Relaxed point defects in ScEr2Ni2 (R-3)

Each is one defect in a periodic cell, named by the atoms that it adds and removes. Nearby atoms may have rearranged, and its site needn't be the most stable one. Unless it was free, the lattice is the bulk crystal's, which may come from another functional.

One interstitial H atom (Er6HNi6Sc3), relaxed in r2SCAN with the lattice free:
16
Lattice="-4.113 2.3746 5.1312 -4.113 -2.3746 -5.1312 0 -4.7493 5.1312" pbc="T T T"
Sc -4.106 -2.392 -5.1
Sc -4.106 -2.392 -2.002
Er -3.191 -4.238 1.15
Er -6.162 -2.262 1.15
Er -2.965 -0.677 1.15
Ni -5.663 -5.39 1.603
Ni -0.732 -2.242 1.603
Ni -5.924 0.455 1.603
H -4.106 -2.392 2.597
Ni -2.288 -5.24 3.59
Ni -7.481 -2.543 3.59
Ni -2.549 0.606 3.59
Er -5.247 -4.108 4.043
Er -2.05 -2.523 4.043
Er -5.021 -0.547 4.043
Sc -4.106 -2.392 7.196
